Relaxed structures from a DFT study of these cases:
- (tert-butylimido)tris(dimethylamido)tantalum adsorbed on a full inhibitor layer of (dimethylamino)trimethylsilane (bound by SiMe3(NMe2) → SiC5H14N* + ½ H2; 2.0 per nm²) on bare W(110)
- the reaction Ta(NtBu)(NMe2)3 → C10H26N4Ta* + H* (by C-H scission; Ta(NtBu)(NMe2)3 = (tert-butylimido)tris(dimethylamido)tantalum) at a full inhibitor layer of (dimethylamino)trimethylsilane (bound by SiMe3(NMe2) → SiC5H14N* + ½ H2; 2.0 per nm²) on bare W(110)
- the reaction Ta(NtBu)(NMe2)3 → Ta(NtBu)(NMe2)2* + NMe2* (Ta(NtBu)(NMe2)3 = (tert-butylimido)tris(dimethylamido)tantalum) at a full inhibitor layer of (dimethylamino)trimethylsilane (bound by SiMe3(NMe2) → SiC5H14N* + ½ H2; 2.0 per nm²) on bare W(110)
- the reaction [C5H14NSi]* + Ta(NtBu)(NMe2)3 → NMe2* + [C5H14NSi]Ta(NtBu)(NMe2)2* (Ta(NtBu)(NMe2)3 = (tert-butylimido)tris(dimethylamido)tantalum) at a full inhibitor layer of (dimethylamino)trimethylsilane (bound by SiMe3(NMe2) → SiC5H14N* + ½ H2; 2.0 per nm²) on bare W(110)
- (tert-butylimido)tris(dimethylamido)tantalum adsorbed on a full inhibitor layer of (dimethylamino)trimethylsilane (bound by SiMe3(NMe2) → SiC5H14N* + ½ H2; 2.0 per nm²), less one molecule per cell, on bare W(110)
- the reaction Ta(NtBu)(NMe2)3 → Ta(NtBu)(NMe2)2* + NMe2* (Ta(NtBu)(NMe2)3 = (tert-butylimido)tris(dimethylamido)tantalum) at a full inhibitor layer of (dimethylamino)trimethylsilane (bound by SiMe3(NMe2) → SiC5H14N* + ½ H2; 2.0 per nm²), less one molecule per cell, on bare W(110)

They can include metastable forms and reference structures, such as a clean host or a free molecule. Learned potentials proposed many of the starting structures, and made any amorphous part.

A slab (C20H55N6Si2TaW84), relaxed in r2SCAN+rVV10 with the first 42 atoms held:
168
Lattice="12.9382 0 0 -5.9863 11.47 0 0 0 27.5" pbc="T T F"
W 3.862 0.273 6
W 11.586 0.819 6
W 6.373 1.365 6
W 1.159 1.912 6
W 8.883 2.458 6
W 3.669 3.004 6
W -1.545 3.55 6
W 6.179 4.096 6
W 0.965 4.643 6
W 8.69 5.189 6
W 3.476 5.735 6
W -1.738 6.281 6
W 5.986 6.827 6
W 0.772 7.374 6
W 8.497 7.92 6
W 3.283 8.466 6
W -1.931 9.012 6
W 5.793 9.558 6
W 0.579 10.104 6
W -4.635 10.651 6
W 3.09 11.197 6
W 0 0 8.235
W 7.724 0.546 8.235
W 2.51 1.092 8.235
W 10.235 1.639 8.235
W 5.021 2.185 8.235
W -0.193 2.731 8.235
W 7.531 3.277 8.235
W 2.317 3.823 8.235
W 10.042 4.37 8.235
W 4.828 4.916 8.235
W -0.386 5.462 8.235
W 7.338 6.008 8.235
W 2.124 6.554 8.235
W -3.09 7.101 8.235
W 4.635 7.647 8.235
W -0.579 8.193 8.235
W 7.145 8.739 8.235
W 1.931 9.285 8.235
W -3.283 9.832 8.235
W 4.441 10.378 8.235
W -0.772 10.924 8.235
W 0.943 4.638 10.45
W 5.805 9.558 10.44
W 3.874 0.275 10.477
W 11.586 0.834 10.498
W 6.366 1.372 10.455
W 1.174 1.927 10.486
W 8.878 2.449 10.493
W 3.662 2.969 10.485
W -1.555 3.537 10.483
W 6.175 4.108 10.475
W 8.678 5.184 10.484
W 3.466 5.717 10.467
W -1.751 6.271 10.457
W 5.977 6.826 10.461
W 0.777 7.386 10.473
W 8.489 7.913 10.467
W 3.281 8.469 10.472
W -1.929 9.014 10.454
W 0.595 10.115 10.487
W -4.61 10.682 10.485
W 3.08 11.199 10.485
W 5.073 2.167 12.625
W 7.536 3.253 12.636
W 4.774 4.925 12.61
W -0.408 5.446 12.599
W 2.121 6.531 12.605
W -3.097 7.108 12.604
W 4.597 7.67 12.581
W -0.581 8.174 12.588
W 7.129 8.759 12.594
W -3.245 9.798 12.613
W 4.423 10.35 12.618
W -0.727 10.917 12.608
W -5.958 11.449 12.59
W 7.802 0.5 12.7
W 10.292 1.642 12.738
W -0.203 2.774 12.713
W 2.291 3.791 12.719
W 9.94 4.428 12.686
W 7.281 6.087 12.716
W 1.908 9.212 12.789
W 2.531 1.046 12.895
C 9.278 0.157 14.416
N 11.66 2.211 14.486
H 4.221 10.888 14.483
H 7.541 3.769 14.624
C 8.664 3.903 14.602
H 12.332 0.189 14.711
H 5.66 3.027 14.686
H -2.893 9.647 14.832
H 9.728 1.031 14.932
N 2.51 1 14.997
H -1.868 4.18 14.966
H 5.129 6.362 15.146
N 7.234 6.364 15.114
H 2.858 7.085 15.142
H -2.538 7.175 15.128
H 6.495 8.34 15.083
H -1.477 10.716 15.08
H 9.019 3.029 15.151
H 8.266 8.21 15.174
N 2.059 9.044 15.203
C 12.182 1.118 15.291
Ta 2.474 2.931 15.256
H 0.517 7.613 15.341
H 4.063 8.365 15.285
H 5.171 1.496 15.418
C -1.527 3.275 15.467
H 5.848 4.805 15.502
C 7.334 7.773 15.524
H -0.02 9.281 15.513
C 3.073 8.047 15.617
C -2.379 10.314 15.552
H -5.151 10.425 15.567
H 0.193 1.4 15.742
C 5.353 2.55 15.651
Si 8.641 5.396 15.71
H 1.485 5.576 15.655
C 5.959 5.87 15.663
C 0.77 8.584 15.774
Si 2.514 10.686 15.825
H -0.597 3.508 15.978
C -2.841 6.542 15.972
C -3.283 11.424 16.047
H 11.49 0.836 16.097
H 6.178 0.044 16.174
H 10.669 2.956 16.216
N 4.209 3.218 16.213
H -1.96 5.954 16.242
H 6.234 2.603 16.298
H -2.083 9.655 16.375
C -4.607 10.762 16.45
C 1.157 5.198 16.625
H 7.264 7.875 16.617
N 1.347 3.761 16.687
H 0.096 5.468 16.741
H 5.89 6.082 16.738
H 3.076 7.91 16.707
H -3.076 7.194 16.822
H 4.783 10.078 16.789
C 1.103 11.442 16.756
H 0.834 8.487 16.868
H -5.237 11.429 17.039
H 7.373 0.978 17.073
H -4.383 9.891 17.073
H 4.356 0.822 17.199
C 3.832 10.468 17.158
C 3.323 0.513 17.337
H 1.719 5.711 17.421
H 7.509 4.045 17.523
C 8.285 4.81 17.47
C 4.387 3.65 17.584
H 4.026 11.445 17.612
H 2.76 1.366 17.716
H 5.301 4.242 17.701
H 0.902 10.856 17.657
H 0.825 2.129 17.907
C 0.831 3.219 17.924
H 3.547 4.269 17.9
H 9.201 4.372 17.881
H 3.485 9.811 17.96
H -0.203 3.554 18.099
H 7.999 5.63 18.134
H -2.682 11.204 18.104
H 4.464 2.803 18.283
H 1.428 3.547 18.787

A slab (C20H55N6Si2TaW84), relaxed in r2SCAN+rVV10 with the first 42 atoms held:
168
Lattice="12.9382 0 0 -5.9863 11.47 0 0 0 27.5" pbc="T T F"
W 3.862 0.273 6
W 11.586 0.819 6
W 6.373 1.365 6
W 1.159 1.912 6
W 8.883 2.458 6
W 3.669 3.004 6
W -1.545 3.55 6
W 6.179 4.096 6
W 0.965 4.643 6
W 8.69 5.189 6
W 3.476 5.735 6
W -1.738 6.281 6
W 5.986 6.827 6
W 0.772 7.374 6
W 8.497 7.92 6
W 3.283 8.466 6
W -1.931 9.012 6
W 5.793 9.558 6
W 0.579 10.104 6
W -4.635 10.651 6
W 3.09 11.197 6
W 0 0 8.235
W 7.724 0.546 8.235
W 2.51 1.092 8.235
W 10.235 1.639 8.235
W 5.021 2.185 8.235
W -0.193 2.731 8.235
W 7.531 3.277 8.235
W 2.317 3.823 8.235
W 10.042 4.37 8.235
W 4.828 4.916 8.235
W -0.386 5.462 8.235
W 7.338 6.008 8.235
W 2.124 6.554 8.235
W -3.09 7.101 8.235
W 4.635 7.647 8.235
W -0.579 8.193 8.235
W 7.145 8.739 8.235
W 1.931 9.285 8.235
W -3.283 9.832 8.235
W 4.441 10.378 8.235
W -0.772 10.924 8.235
W 6.367 1.383 10.437
W -1.931 9.009 10.443
W 3.868 0.265 10.472
W 11.59 0.826 10.503
W 1.174 1.921 10.483
W 8.887 2.453 10.481
W 3.662 2.977 10.492
W -1.548 3.537 10.478
W 6.174 4.116 10.482
W 0.954 4.637 10.456
W 8.678 5.181 10.481
W 3.471 5.725 10.484
W -1.748 6.267 10.452
W 5.973 6.824 10.471
W 0.783 7.384 10.476
W 8.487 7.911 10.469
W 3.283 8.469 10.486
W 5.799 9.555 10.453
W 0.593 10.112 10.476
W -4.615 10.674 10.486
W 3.098 11.189 10.481
W 7.748 0.533 12.61
W 5.07 2.179 12.609
W 7.535 3.261 12.64
W -0.397 5.439 12.593
W 2.124 6.543 12.636
W -3.091 7.092 12.59
W 4.586 7.674 12.612
W -0.586 8.178 12.575
W 7.099 8.758 12.597
W -3.249 9.794 12.633
W -0.731 10.925 12.578
W -5.965 11.443 12.601
W 10.317 1.628 12.742
W -0.172 2.766 12.7
W 2.309 3.795 12.716
W 9.96 4.414 12.674
W 4.778 4.9 12.673
W 7.299 6.073 12.719
W 4.376 10.384 12.677
W 1.881 9.226 12.798
W 2.539 1.044 12.886
C 9.348 0.193 14.362
H 8.216 0.505 14.508
N 11.724 2.163 14.466
H 12.301 0.098 14.635
H 7.644 3.662 14.628
C 8.77 3.828 14.59
H -3.724 9.686 14.657
H -1.955 10.165 14.727
H 9.819 1.052 14.882
N 2.601 0.931 15.017
H -1.692 4.14 15.011
H 6.728 8.303 15.008
H 9.148 2.958 15.133
N 7.334 6.282 15.116
H -2.416 7.075 15.104
C 12.268 1.047 15.218
Ta 2.934 2.833 15.21
H 5.229 6.347 15.215
N 1.825 9.339 15.206
H 5.801 1.659 15.335
H 8.461 8.051 15.294
C -2.87 10.016 15.302
H 0.366 10.878 15.319
H 5.9 4.743 15.449
H 2.798 7.457 15.416
H -0.258 9.221 15.377
C -1.37 3.213 15.48
H 1.278 5.407 15.524
H 1.035 7.436 15.532
C 7.474 7.685 15.535
H 0.319 1.298 15.588
H 4.807 8.485 15.592
Si 8.747 5.313 15.708
C 6.058 5.796 15.675
C 0.546 9.878 15.718
Si 3.215 10.38 15.713
C 1.932 7.992 15.807
H -0.404 3.385 15.949
C -2.714 6.441 15.948
H -2.696 9.193 15.996
H -5.354 10.596 15.982
C -3.292 11.285 16.006
H 11.626 0.782 16.077
C 5.808 2.28 16.237
H 6.673 2.948 16.155
H -1.837 5.839 16.195
H 10.847 2.912 16.257
C 4.623 9.309 16.276
H 5.543 9.891 16.347
N 4.573 3.01 16.394
C 1.268 5.033 16.548
N 1.711 3.657 16.564
H 7.285 7.798 16.613
H 4.729 0.137 16.658
C -4.618 10.942 16.706
H 6.026 5.952 16.761
H -2.924 7.08 16.814
H 0.538 9.907 16.815
H 0.246 5.131 16.946
H 1.991 8.054 16.904
C 3.739 0.074 17.096
H 7.942 0.615 17.077
H 5.992 1.641 17.114
H 1.917 5.665 17.174
H 0.953 0.301 17.276
H 4.4 8.912 17.272
C 2.739 11.347 17.259
H -4.428 10.12 17.402
C 8.444 4.778 17.494
H 9.612 0.419 17.605
H 3.554 0.995 17.647
H 7.707 3.986 17.619
C 4.569 3.668 17.69
C 1.389 3.027 17.828
H 3.776 4.411 17.76
H -2.252 10.712 17.805
H 1.862 2.05 17.919
H 0.302 2.891 17.945
H 5.523 4.173 17.877
H 9.393 4.407 17.896
H 8.146 5.624 18.121
H 2.419 10.702 18.082
H 4.437 2.938 18.506
H 1.732 3.643 18.671

A slab (C10H28N2Si2W84), relaxed in r2SCAN+rVV10 with the first 42 atoms held:
126
Lattice="12.9382 0 0 -5.9863 11.47 0 0 0 25" pbc="T T F"
W 3.862 0.273 6
W 11.586 0.819 6
W 6.373 1.365 6
W 1.159 1.912 6
W 8.883 2.458 6
W 3.669 3.004 6
W -1.545 3.55 6
W 6.179 4.096 6
W 0.965 4.643 6
W 8.69 5.189 6
W 3.476 5.735 6
W -1.738 6.281 6
W 5.986 6.827 6
W 0.772 7.374 6
W 8.497 7.92 6
W 3.283 8.466 6
W -1.931 9.012 6
W 5.793 9.558 6
W 0.579 10.104 6
W -4.635 10.651 6
W 3.09 11.197 6
W 0 0 8.235
W 7.724 0.546 8.235
W 2.51 1.092 8.235
W 10.235 1.639 8.235
W 5.021 2.185 8.235
W -0.193 2.731 8.235
W 7.531 3.277 8.235
W 2.317 3.823 8.235
W 10.042 4.37 8.235
W 4.828 4.916 8.235
W -0.386 5.462 8.235
W 7.338 6.008 8.235
W 2.124 6.554 8.235
W -3.09 7.101 8.235
W 4.635 7.647 8.235
W -0.579 8.193 8.235
W 7.145 8.739 8.235
W 1.931 9.285 8.235
W -3.283 9.832 8.235
W 4.441 10.378 8.235
W -0.772 10.924 8.235
W 3.865 0.271 10.475
W 11.584 0.812 10.479
W 6.365 1.378 10.456
W 1.164 1.913 10.472
W 8.887 2.457 10.484
W 3.671 3.002 10.47
W -1.54 3.551 10.467
W 6.183 4.116 10.478
W 0.963 4.643 10.47
W 8.686 5.18 10.487
W 3.474 5.731 10.472
W -1.743 6.267 10.469
W 5.982 6.829 10.47
W 0.782 7.384 10.482
W 8.489 7.905 10.474
W 3.283 8.468 10.483
W -1.933 9.015 10.461
W 5.801 9.55 10.457
W 0.583 10.106 10.482
W -4.635 10.656 10.468
W 3.086 11.174 10.475
W 0.027 0.014 12.631
W 7.719 0.512 12.621
W 2.518 1.093 12.648
W 10.299 1.621 12.63
W 5.038 2.185 12.619
W -0.185 2.725 12.639
W 2.318 3.811 12.636
W 4.816 4.914 12.617
W -0.4 5.442 12.629
W 2.124 6.536 12.628
W -3.092 7.089 12.605
W 4.603 7.664 12.615
W -0.601 8.184 12.61
W 7.12 8.77 12.607
W -3.281 9.827 12.621
W -0.767 10.921 12.626
W 7.548 3.253 12.658
W 10.008 4.366 12.718
W 4.402 10.373 12.664
W 7.334 6.051 12.75
W 1.882 9.222 12.812
C 9.432 0.234 14.32
H 8.351 0.659 14.497
C 8.94 3.68 14.608
H 7.877 3.26 14.693
H 10.044 1.041 14.802
H 9.504 2.897 15.13
N 7.383 6.121 15.146
H 5.269 6.161 15.242
H 6.762 8.141 15.173
N 1.855 9.337 15.192
H -2.388 6.889 15.304
H 5.97 4.551 15.428
H 2.931 7.509 15.415
H 8.5 7.919 15.372
H -0.249 9.196 15.36
H 0.363 10.853 15.369
H 1.175 7.37 15.542
C 7.528 7.512 15.638
H 4.875 8.581 15.619
C 6.1 5.603 15.689
C 0.558 9.839 15.723
Si 3.227 10.433 15.687
Si 8.776 5.123 15.765
C 2.035 7.991 15.804
C -2.653 6.172 16.086
H -1.795 5.5 16.185
C 4.701 9.453 16.246
H 5.597 10.077 16.18
H 7.389 7.558 16.728
H 6.06 5.718 16.779
H 0.558 9.825 16.819
H 2.098 8.068 16.899
H 7.856 0.646 16.978
H -2.774 6.714 17.03
C 2.692 11.429 17.188
H 4.573 9.131 17.284
H 7.506 3.719 17.429
H 9.536 0.556 17.512
C 8.317 4.449 17.461
H 9.198 3.945 17.87
H 2.403 10.797 18.031
H 8.042 5.236 18.169
